Relaxed structures from a DFT study of a regular Si-Si bond near the interface of Si4O5N2 on Si(001)

They can include metastable forms and reference structures, such as a clean host or a free molecule. Learned potentials proposed many of the starting structures, and made any amorphous part.

A reaction's end (H7N22O54Si154, charge +1), relaxed in HSE06:
237
Lattice="11.5491 0 0 0 11.5491 0 -0.5436 -0.5228 28.8671" pbc="T T T"
O 10.916 7.284 0.16
O 3.302 11.318 0.34
O 0.392 11.35 0.323
Si 10.301 11.416 0.515
Si 9.3 3.832 0.577
O 5.156 6.029 0.61
Si 4.941 11.245 0.632
Si 2.2 3.562 0.661
Si 4.574 7.535 0.675
Si 5.189 3.29 0.83
Si 9.474 7.441 0.997
Si 2.274 7.582 1.033
Si 1.845 11.349 1.132
Si 9.565 1.785 1.826
O 5.548 8.07 1.865
Si 5.469 5.237 2.048
Si 1.796 5.52 2.035
Si 9.555 9.572 1.964
Si 5.481 1.458 2.135
Si 1.843 1.827 2.238
Si 9.378 5.512 2.229
Si 5.53 9.662 2.299
Si 1.816 9.42 2.388
Si 7.581 1.717 3.264
Si 11.357 1.857 3.418
Si 7.391 5.601 3.421
Si 11.402 5.553 3.428
Si 7.618 9.648 3.39
Si 3.647 5.559 3.513
Si 11.336 9.45 3.519
Si 3.699 1.722 3.636
Si 3.685 9.566 3.748
Si 7.495 3.645 4.732
Si 7.497 7.607 4.702
Si 7.582 -0.07 4.817
Si 11.354 7.491 4.81
Si 11.361 11.444 4.784
Si 3.698 3.684 4.916
Si 11.377 3.701 4.861
Si 3.695 7.51 4.875
Si 3.639 11.447 5.058
Si 9.405 7.525 6.129
Si 9.474 -0.11 6.192
Si 1.744 3.681 6.234
Si 5.643 3.671 6.212
Si 9.412 3.698 6.158
Si 1.732 7.528 6.183
Si 5.639 7.55 6.178
Si 5.659 11.421 6.22
Si 1.663 11.432 6.254
Si 5.646 5.625 7.546
Si 9.415 5.627 7.535
Si 1.705 9.468 7.528
Si 5.616 9.472 7.544
Si 9.443 9.468 7.5
Si 1.719 1.78 7.607
Si 5.625 1.767 7.585
Si 9.451 1.793 7.563
Si 1.742 5.626 7.574
Si 3.677 1.753 8.908
Si 7.534 1.765 8.932
Si 11.36 1.78 8.949
Si 3.696 5.632 8.908
Si 7.53 5.63 8.943
Si 11.35 5.631 8.918
Si 3.646 9.488 8.859
Si 7.537 9.47 8.897
Si 11.353 9.478 8.893
Si 3.685 3.676 10.248
Si 3.657 7.593 10.247
Si -0.181 -0.165 10.292
Si 3.66 -0.172 10.261
Si 7.523 -0.169 10.278
Si -0.18 3.697 10.283
Si 7.519 3.687 10.27
Si -0.18 7.584 10.267
Si 7.526 7.572 10.286
Si 5.577 -0.173 11.619
Si 9.439 -0.164 11.644
Si 9.436 3.65 11.609
Si 1.768 3.662 11.616
Si 5.593 3.688 11.62
Si 1.743 7.561 11.646
Si 9.463 7.6 11.631
Si 5.571 7.651 11.613
Si 1.762 -0.175 11.657
Si 9.485 5.608 12.854
Si 5.516 5.686 12.861
Si 5.593 1.737 12.968
Si 9.415 1.745 13.013
Si 1.747 1.752 13.023
Si 1.751 5.585 12.951
Si 1.8 9.47 13.06
Si 5.625 9.536 13.088
Si 9.428 9.506 13.054
Si 7.507 5.781 14.032
Si -0.194 5.45 14.264
Si 3.657 5.679 14.331
Si -0.206 1.68 14.369
Si 7.477 1.72 14.374
Si 3.703 1.782 14.361
Si -0.168 9.445 14.358
Si 3.721 9.485 14.491
Si 7.549 9.632 14.512
Si 7.316 3.863 15.267
Si -0.174 7.407 15.5
Si 7.516 7.548 15.579
Si 3.693 3.74 15.694
Si -0.207 -0.222 15.796
Si 3.747 -0.08 15.804
Si 11.193 3.557 15.768
Si 3.766 7.524 15.847
Si 7.613 -0.007 16.058
Si 9.024 3.864 16.756
Si 5.64 4.452 16.812
Si 9.46 7.086 16.776
H 1.709 1.742 16.936
Si 1.678 7.201 16.872
Si 1.741 0.133 17.017
Si 1.719 3.475 16.952
Si 5.783 6.808 16.958
Si 5.574 -0.022 17.326
H 1.717 5.749 17.3
N 9.284 5.427 17.406
Si 9.671 -0.029 17.484
O 8.287 2.752 17.774
O 1.351 8.15 18.162
O 5.344 10.13 18.209
N 5.637 1.359 18.439
O 6.044 3.956 18.351
N 9.752 7.635 18.407
O 9.473 10.234 18.447
O 10.252 1.118 18.54
O 1.989 3.586 18.54
O 6.295 6.986 18.505
Si 6.895 2.598 18.619
Si 9.685 6.009 18.946
Si 1.845 -0.014 19.409
O 11.114 5.442 19.445
Si 9.385 8.943 19.42
N 3.559 -0.08 19.611
O 3.411 8.696 19.589
Si 4.428 9.961 19.565
Si 1.797 8.455 19.682
Si 4.544 1.334 19.817
Si 7.139 7.076 19.896
N 1.032 1.491 19.979
N 7.802 8.679 20.019
Si 10.848 1.325 20.057
O 7.408 2.312 20.111
Si 1.924 3.023 20.078
N 8.479 5.933 20.127
N 1.19 10.055 20.093
N 3.48 2.52 20.609
O 1.338 7.128 20.575
O 10.39 9.04 20.74
O 7.565 -0.294 20.831
Si 0.435 5.729 20.786
O 5.419 9.731 20.812
O 10.578 0.003 20.928
O 10.145 2.507 20.909
O 1.337 4.329 20.928
H 6.131 6.854 20.933
Si 7.02 9.752 21.085
Si -0.116 10.218 21.207
Si 7.056 1.191 21.25
N 5.376 1.169 21.351
Si 9.02 5.665 21.737
N 10.762 5.901 22.017
H 2.931 0.496 22.102
Si 3.894 1.6 22.105
O 8.646 4.172 22.223
Si 9.257 2.686 22.284
O 7.993 1.677 22.467
O 8.09 6.713 22.544
O 7.31 9.273 22.611
O 0.52 10.386 22.691
Si 7.22 7.82 23.327
O 5.635 7.437 23.371
O 10.175 2.443 23.576
O 3.961 2.039 23.665
H 1.229 4.714 23.746
Si 10.964 6.18 23.718
O 10.808 7.76 24.077
Si 1.004 10.897 24.185
H 7.079 4.377 24.341
N 0.854 5.465 24.308
O 3.231 8.088 24.346
O 2.508 -0.051 24.372
O 9.637 5.556 24.43
O 0.051 0.558 24.644
Si 4.71 7.511 24.699
Si 3.584 1.036 24.936
N 7.828 7.751 24.923
Si 10.48 1.667 24.961
N 0.885 9.486 25.135
N 7.115 4.954 25.168
Si 8.384 6.092 25.314
O 4.908 0.254 25.433
O 4.614 6.025 25.374
Si 10.912 8.758 25.358
O 9.791 9.912 25.459
O 9.204 0.914 25.608
Si 2.201 8.496 25.552
N 5.376 8.614 25.837
O 10.99 2.782 25.995
Si 1.346 5.544 25.965
Si 7.056 8.83 26.047
N 7.27 10.551 26.041
O 3.042 1.955 26.145
Si 5.743 5.144 26.171
O 1.808 7.07 26.213
Si 8.898 11.014 26.262
O 2.476 4.466 26.385
Si 5.925 -0.089 26.668
O 10.895 7.908 26.724
O 2.96 9.365 26.668
N 5.102 3.677 26.801
N 8.879 6.16 26.934
Si 3.407 3.296 27.019
N 0.005 5.25 27.008
Si 4.453 9.094 27.19
O 6.468 1.295 27.31
Si -0.399 3.615 27.362
O 6.307 6.027 27.42
Si 10.465 6.508 27.426
O 7.459 8.375 27.556
Si 6.074 2.751 27.935
Si 7.637 6.791 27.942
N 5.095 10.532 27.895
O 9.224 11.018 27.853
O 0.718 2.838 28.217
O 4.376 7.893 28.248
O 9.888 3.599 28.335
O 7.432 3.421 28.494
H 1.215 7.291 28.542
N 3.189 3.001 28.733

A reaction's end (H7N22O54Si154, charge +1), relaxed in HSE06:
237
Lattice="11.5491 0 0 0 11.5491 0 -0.5436 -0.5228 28.8671" pbc="T T T"
O 10.914 7.284 0.169
O 3.299 11.319 0.339
O 0.391 11.353 0.321
Si 10.3 11.42 0.525
Si 9.297 3.832 0.571
O 5.151 6.031 0.607
Si 4.939 11.253 0.632
Si 2.193 3.561 0.664
Si 4.574 7.54 0.675
Si 5.175 3.289 0.83
Si 9.473 7.447 1.01
Si 2.275 7.582 1.038
Si 1.843 11.35 1.133
Si 9.565 1.789 1.829
O 5.558 8.076 1.855
Si 5.466 5.237 2.046
Si 1.799 5.521 2.042
Si 9.557 9.578 1.975
Si 5.48 1.461 2.137
Si 1.842 1.827 2.241
Si 9.383 5.51 2.228
Si 5.535 9.666 2.296
Si 1.816 9.422 2.39
Si 7.582 1.718 3.266
Si 11.358 1.859 3.422
Si 7.393 5.596 3.419
Si 11.404 5.554 3.435
Si 7.619 9.65 3.396
Si 3.651 5.56 3.518
Si 11.339 9.451 3.527
Si 3.7 1.723 3.638
Si 3.689 9.566 3.745
Si 7.498 3.644 4.737
Si 7.501 7.604 4.704
Si 7.585 -0.067 4.821
Si 11.357 7.492 4.818
Si 11.365 11.447 4.789
Si 3.704 3.684 4.922
Si 11.381 3.701 4.868
Si 3.7 7.513 4.879
Si 3.643 11.447 5.057
Si 9.407 7.527 6.138
Si 9.479 -0.109 6.196
Si 1.75 3.68 6.24
Si 5.649 3.668 6.219
Si 9.415 3.696 6.166
Si 1.738 7.53 6.189
Si 5.645 7.552 6.184
Si 5.661 11.424 6.221
Si 1.669 11.433 6.257
Si 9.421 5.625 7.54
Si 1.712 9.471 7.534
Si 5.622 9.478 7.547
Si 9.446 9.474 7.509
Si 1.729 1.778 7.614
Si 5.631 1.763 7.593
Si 9.457 1.79 7.572
Si 1.75 5.625 7.578
Si 5.653 5.624 7.551
Si 3.686 1.749 8.919
Si 7.54 1.756 8.943
Si 3.704 5.63 8.913
Si 7.536 5.628 8.948
Si 11.358 5.629 8.921
Si 3.654 9.492 8.864
Si 7.539 9.486 8.906
Si 11.361 9.482 8.899
Si 11.369 1.776 8.957
Si 3.666 7.595 10.247
Si -0.168 -0.166 10.306
Si 3.67 -0.174 10.278
Si 7.528 -0.165 10.314
Si -0.168 3.694 10.288
Si 3.693 3.675 10.255
Si 7.525 3.68 10.272
Si -0.168 7.584 10.265
Si 7.532 7.58 10.277
Si 9.443 3.643 11.607
Si 1.779 3.657 11.626
Si 5.604 3.68 11.626
Si 1.755 7.559 11.645
Si 9.467 7.612 11.616
Si 5.584 7.655 11.607
Si 1.774 -0.176 11.675
Si 5.573 -0.168 11.659
Si 9.461 -0.16 11.672
Si 9.482 5.62 12.82
Si 5.536 5.688 12.845
Si 1.759 1.752 13.042
Si 5.572 1.752 13.01
Si 9.444 1.757 13.038
Si 1.767 5.586 12.951
Si 1.813 9.459 13.069
Si 5.626 9.515 13.109
Si 9.456 9.493 13.067
Si 7.522 5.775 14.026
Si -0.212 5.455 14.221
Si 3.696 5.66 14.315
Si -0.177 1.697 14.407
Si 7.49 1.716 14.374
Si 3.681 1.797 14.427
Si -0.142 9.432 14.387
Si 3.72 9.454 14.517
Si 7.569 9.615 14.513
Si 7.334 3.859 15.266
Si -0.094 7.375 15.512
Si 7.555 7.533 15.586
Si -0.179 -0.226 15.802
Si 3.737 -0.11 15.81
Si -0.265 3.612 15.768
Si 3.64 3.781 15.753
Si 3.762 7.47 15.863
Si 7.625 -0.023 16.049
Si 9.076 3.837 16.717
Si 5.644 4.446 16.794
Si 9.528 7.074 16.756
Si 5.803 6.794 16.946
Si 1.717 6.873 16.902
Si 1.752 0.193 17.016
H 1.754 1.697 17.045
Si 1.697 4.36 16.992
Si 5.582 -0.044 17.299
N 9.352 5.397 17.415
Si 9.68 -0.051 17.467
O 8.313 2.751 17.757
O 5.366 10.118 18.211
O 6.062 3.948 18.337
O 1.389 7.749 18.267
N 5.647 1.348 18.407
N 9.775 7.614 18.425
O 9.488 10.208 18.441
O 10.232 1.096 18.54
O 6.308 6.966 18.507
Si 6.91 2.587 18.585
O 1.678 3.82 18.591
H 0.114 4.815 18.915
Si 9.612 6.017 18.937
Si 1.846 -0.06 19.349
Si 9.391 8.936 19.426
O 11.142 5.403 19.51
Si 4.433 9.948 19.549
N 3.559 -0.099 19.607
O 3.424 8.67 19.555
Si 1.826 8.37 19.685
Si 4.534 1.331 19.762
Si 7.123 7.077 19.901
Si 10.855 1.295 20.04
N 1.034 1.478 19.95
Si 1.885 3.027 20.028
N 7.806 8.667 20.026
N 1.192 9.976 20.04
O 7.419 2.302 20.084
N 8.477 5.918 20.152
N 3.468 2.548 20.509
O 1.371 7.101 20.716
O 7.541 -0.3 20.82
O 10.391 9.01 20.751
O 5.411 9.703 20.81
O 10.608 -0.031 20.91
O 10.149 2.479 20.903
H 6.125 6.841 20.943
O 1.316 4.292 21.019
Si 0.505 5.726 20.966
Si 7.01 9.746 21.082
Si 7.037 1.194 21.222
Si -0.087 10.179 21.182
N 5.354 1.198 21.311
Si 8.996 5.651 21.769
H 2.871 0.569 22.048
Si 3.869 1.639 22.048
N 10.739 5.9 22.047
O 8.644 4.15 22.22
Si 9.25 2.657 22.271
O 7.976 1.664 22.447
O 8.072 6.708 22.553
O 7.306 9.271 22.609
O 0.562 10.362 22.66
Si 7.208 7.825 23.336
O 5.626 7.438 23.374
O 3.955 2.054 23.619
O 10.161 2.437 23.571
Si 10.939 6.182 23.759
H 1.03 4.561 23.854
O 10.805 7.757 24.104
Si 1.015 10.896 24.157
O 2.514 -0.042 24.341
N 0.836 5.447 24.305
O 3.227 8.099 24.339
H 7.073 4.364 24.37
O 9.604 5.551 24.433
O 0.046 0.551 24.603
Si 4.702 7.52 24.704
Si 3.588 1.055 24.9
N 7.817 7.759 24.929
Si 10.487 1.662 24.954
N 0.882 9.498 25.126
N 7.097 4.964 25.18
Si 8.362 6.101 25.331
O 4.91 0.276 25.411
O 4.601 6.039 25.387
Si 10.912 8.772 25.379
Si 2.195 8.505 25.543
O 9.785 9.916 25.469
O 9.217 0.919 25.621
N 5.369 8.628 25.835
O 11.02 2.783 25.973
Si 1.335 5.544 25.969
N 7.265 10.563 26.038
O 3.04 1.973 26.109
Si 7.047 8.844 26.052
Si 5.727 5.155 26.185
O 1.786 7.074 26.182
Si 8.893 11.021 26.274
O 2.464 4.47 26.388
Si 5.914 -0.074 26.658
O 10.898 7.92 26.742
O 2.949 9.364 26.666
N 5.091 3.687 26.806
N 8.873 6.177 26.942
Si 3.398 3.296 27.014
N -0.008 5.251 27.01
Si 4.444 9.104 27.191
O 6.462 1.308 27.299
Si -0.406 3.61 27.355
O 6.302 6.043 27.426
Si 10.461 6.515 27.437
O 7.451 8.389 27.561
Si 6.062 2.757 27.941
N 5.083 10.547 27.884
O 9.216 11.019 27.862
Si 7.631 6.807 27.956
O 0.701 2.841 28.225
O 4.369 7.899 28.244
O 9.857 3.577 28.293
O 7.413 3.432 28.509
H 1.219 7.284 28.543
N 3.177 2.992 28.724
